Relaxed structures: Fm-3m MgO(100) on P63/mmc LiO(10-10)

5 cells of MgO(100) on 2 of LiO(10-10), with [011] along [1-210]; the film is strained by +4.8% and +2.2% in the plane and −1.7% along its normal. The learned potential PET-MAD placed the film on the substrate, for up to three pairs of terminations. DFT then relaxed up to 6 Å on each side of the interface, with the rest of the substrate held and the rest of the film rigid, and the same atoms of each slab alone.

The interface (48 Li, 45 Mg and 93 O atoms), relaxed in r2SCAN+rVV10:
186
Lattice="3.1005 0 0 0 15.1248 0 0 0 48" pbc="T T F"
Li 1.56 5.667 6.7
Li 1.56 13.229 6.7
O 0.01 4.896 7.421
O 0.01 6.44 7.414
O 0.01 12.458 7.421
O 0.01 14.002 7.414
Li 1.549 0.038 8.387
Li 1.544 3.739 8.393
Li 1.549 7.6 8.387
Li 1.544 11.302 8.393
O 0.001 1.125 9.136
O 0 2.65 9.134
O 0.001 8.688 9.136
O 0 10.213 9.134
Li 0.003 5.669 9.205
Li 0.003 13.232 9.205
Li 1.551 1.89 10.034
Li 1.551 9.452 10.034
O 1.553 4.907 10.078
O 1.552 6.433 10.075
O 1.553 12.469 10.078
O 1.552 13.995 10.075
Li 0.001 0.026 10.959
Li 3.097 3.757 10.964
Li 0.001 7.589 10.959
Li 3.097 11.319 10.964
O 1.55 1.121 11.848
O 1.55 2.66 11.848
Li 1.55 5.672 11.848
O 1.55 8.683 11.848
O 1.55 10.223 11.848
Li 1.55 13.234 11.848
Li 0 1.891 12.742
O 0 4.902 12.742
O 0 6.441 12.742
Li 0 9.453 12.742
O 0 12.464 12.742
O 0 14.004 12.742
Li 1.55 0 13.638
Li 1.55 3.781 13.638
Li 1.55 7.562 13.638
Li 1.55 11.344 13.638
O 0 1.121 14.533
O 0 2.66 14.533
Li 0 5.672 14.533
O 0 8.683 14.533
O 0 10.223 14.533
Li 0 13.234 14.533
Li 1.55 1.891 15.428
O 1.55 4.902 15.428
O 1.55 6.441 15.428
Li 1.55 9.453 15.428
O 1.55 12.464 15.428
O 1.55 14.004 15.428
Li 0 0 16.323
Li 0 3.781 16.323
Li 0 7.562 16.323
Li 0 11.344 16.323
O 1.55 1.121 17.218
O 1.55 2.66 17.218
Li 1.55 5.672 17.218
O 1.55 8.683 17.218
O 1.55 10.223 17.218
Li 1.55 13.234 17.218
Li 0 1.864 18.101
O 0 4.908 18.067
O 0 6.436 18.067
Li 0 9.479 18.101
O 0 12.471 18.183
O 0 13.997 18.183
Li 1.55 3.772 18.956
Li 1.549 7.572 18.956
Li 1.55 11.374 19.069
Li 1.549 15.095 19.069
O 0 2.64 19.839
Li 0 5.672 19.819
O 0 8.704 19.838
O 0 1.113 19.94
O 0 10.231 19.94
Li 3.1 13.234 20.059
O 1.55 4.917 20.711
O 1.55 6.426 20.71
Li 1.55 1.912 20.761
Li 1.55 9.431 20.76
O 1.55 12.47 21.003
O 1.55 13.998 21.003
Li 3.1 3.92 21.431
Li 0 7.423 21.43
Li 0 11.388 21.81
Li 3.1 15.079 21.81
O 1.551 2.915 22.391
O 1.551 8.427 22.389
O 1.551 1.395 22.685
O 1.551 9.948 22.686
Li 0.001 2.323 23.175
Li 0 9.017 23.174
O 0.001 5.669 24.823
O 0.001 11.748 24.826
O 0.001 14.716 24.826
Mg 1.551 1.074 24.871
O 0.001 2.65 24.933
Mg 1.551 4.16 24.886
Mg 1.551 7.178 24.886
O 0.001 8.689 24.933
Mg 1.551 10.265 24.871
Mg 1.551 13.232 24.888
O 1.551 1.107 26.936
Mg 0 2.64 26.944
O 1.551 4.165 26.943
Mg 0.001 5.669 26.931
O 1.551 7.173 26.943
Mg 0 8.699 26.944
O 1.551 10.231 26.936
Mg 0.001 11.724 26.934
O 1.551 13.232 26.936
Mg 0.001 14.74 26.934
Mg 1.551 1.126 28.997
O 0.001 2.639 28.997
Mg 1.551 4.161 28.997
O 0.001 5.669 29.001
Mg 1.551 7.178 28.997
O 0.001 8.699 28.997
Mg 1.551 10.212 28.997
O 0.001 11.723 28.999
Mg 1.551 13.232 29
O 0.001 14.74 28.999
O 1.551 1.132 31.058
Mg 0.001 2.644 31.058
O 1.551 4.157 31.058
Mg 0.001 5.669 31.058
O 1.551 7.182 31.058
Mg 0.001 8.694 31.058
O 1.551 10.207 31.058
Mg 0.001 11.719 31.058
O 1.551 13.232 31.058
Mg 0.001 14.744 31.058
Mg 1.551 1.132 33.116
O 0.001 2.644 33.116
Mg 1.551 4.157 33.116
O 0.001 5.669 33.116
Mg 1.551 7.182 33.116
O 0.001 8.694 33.116
Mg 1.551 10.207 33.116
O 0.001 11.719 33.116
Mg 1.551 13.232 33.116
O 0.001 14.744 33.116
O 1.551 1.132 35.174
Mg 0.001 2.644 35.174
O 1.551 4.157 35.174
Mg 0.001 5.669 35.174
O 1.551 7.182 35.174
Mg 0.001 8.694 35.174
O 1.551 10.207 35.174
Mg 0.001 11.719 35.174
O 1.551 13.232 35.174
Mg 0.001 14.744 35.174
Mg 1.547 1.131 37.235
O 3.099 2.643 37.221
Mg 1.547 4.156 37.235
O 3.099 5.668 37.221
Mg 1.547 7.181 37.235
O 3.099 8.693 37.221
Mg 1.547 10.206 37.235
O 3.099 11.718 37.221
Mg 1.547 13.231 37.235
O 3.099 14.743 37.221
O 1.548 1.131 39.278
Mg 0 2.645 39.296
O 1.548 4.156 39.278
Mg 0 5.67 39.296
O 1.548 7.181 39.278
Mg 0 8.695 39.296
O 1.548 10.206 39.278
Mg 0 11.72 39.296
O 1.548 13.231 39.278
Mg 0 14.745 39.296
Mg 1.549 1.132 41.345
Mg 1.549 4.157 41.345
Mg 1.549 7.182 41.345
Mg 1.549 10.207 41.345
Mg 1.549 13.232 41.345
O 3.1 2.644 41.369
O 3.1 5.669 41.369
O 3.1 8.694 41.369
O 3.1 11.719 41.369
O 3.1 14.744 41.369

The strained slab of Fm-3m MgO(100) alone (45 Mg and 45 O atoms), relaxed in r2SCAN+rVV10:
90
Lattice="3.1005 0 0 0 15.1248 0 0 0 30.24" pbc="T T F"
Mg 1.553 1.131 6.9
O 0.003 2.643 6.855
Mg 1.553 4.156 6.9
O 0.003 5.668 6.855
Mg 1.553 7.181 6.9
O 0.003 8.693 6.855
Mg 1.553 10.206 6.9
O 0.003 11.718 6.855
Mg 1.553 13.231 6.9
O 0.003 14.743 6.855
O 1.553 1.131 8.944
Mg 0.003 2.643 8.936
O 1.553 4.156 8.944
Mg 0.003 5.668 8.936
O 1.553 7.181 8.944
Mg 0.003 8.693 8.936
O 1.553 10.206 8.944
Mg 0.003 11.718 8.936
O 1.553 13.231 8.944
Mg 0.003 14.743 8.936
Mg 1.553 1.131 11.003
O 0.003 2.643 11.001
Mg 1.553 4.156 11.003
O 0.003 5.668 11.001
Mg 1.553 7.181 11.003
O 0.003 8.693 11.001
Mg 1.553 10.206 11.003
O 0.003 11.718 11.001
Mg 1.553 13.231 11.003
O 0.003 14.743 11.001
O 1.553 1.131 13.062
Mg 0.003 2.643 13.062
O 1.553 4.156 13.062
Mg 0.003 5.668 13.062
O 1.553 7.181 13.062
Mg 0.003 8.693 13.062
O 1.553 10.206 13.062
Mg 0.003 11.718 13.062
O 1.553 13.231 13.062
Mg 0.003 14.743 13.062
Mg 1.553 1.131 15.12
O 0.003 2.643 15.12
Mg 1.553 4.156 15.12
O 0.003 5.668 15.12
Mg 1.553 7.181 15.12
O 0.003 8.693 15.12
Mg 1.553 10.206 15.12
O 0.003 11.718 15.12
Mg 1.553 13.231 15.12
O 0.003 14.743 15.12
O 1.553 1.131 17.178
Mg 0.003 2.643 17.178
O 1.553 4.156 17.178
Mg 0.003 5.668 17.178
O 1.553 7.181 17.178
Mg 0.003 8.693 17.178
O 1.553 10.206 17.178
Mg 0.003 11.718 17.178
O 1.553 13.231 17.178
Mg 0.003 14.743 17.178
Mg 1.549 1.131 19.239
O 0.001 2.643 19.225
Mg 1.549 4.156 19.239
O 0.001 5.668 19.225
Mg 1.549 7.181 19.239
O 0.001 8.693 19.225
Mg 1.549 10.206 19.239
O 0.001 11.717 19.225
Mg 1.549 13.23 19.239
O 0.001 14.742 19.225
O 1.55 1.13 21.282
Mg 0.002 2.644 21.3
O 1.55 4.155 21.282
Mg 0.002 5.669 21.3
O 1.55 7.18 21.282
Mg 0.002 8.694 21.3
O 1.55 10.205 21.282
Mg 0.002 11.719 21.3
O 1.55 13.23 21.282
Mg 0.002 14.744 21.3
Mg 1.551 1.131 23.349
Mg 1.551 4.156 23.349
Mg 1.551 7.181 23.349
Mg 1.551 10.206 23.349
Mg 1.551 13.231 23.349
O 0.002 2.643 23.373
O 0.002 5.668 23.373
O 0.002 8.693 23.373
O 0.002 11.718 23.373
O 0.002 14.743 23.373
